Relaxed surfaces of Er3O3SeCl (R-3m)

Miller indices refer to the conventional cell with roughly a = 3.8 Å, c = 67.9 Å. A slab's termination, or an adsorbate's site, needn't be the most stable one. Unless it was free, the lattice is the bulk crystal's, which may come from another functional.

A (0001) slab (2 Cl, 6 Er, 6 O and 2 Se atoms), relaxed in r2SCAN+rVV10:
16
Lattice="3.7521 0 0 -1.8761 3.2494 0 0 0 34.9195" pbc="T T F"
Cl 0 0 7.638
Er 1.876 1.083 9.347
O 0 2.166 9.909
O 1.876 1.083 11.583
Er 0 2.166 12.145
Se 0 0 14.101
Er 1.876 1.083 16.058
O 0 2.166 16.618
O 1.876 1.083 18.302
Er 0 2.166 18.862
Se 0 0 20.818
Er 1.876 1.083 22.775
O 0 2.166 23.337
O 1.876 1.083 25.011
Er 0 2.166 25.573
Cl 0 0 27.282
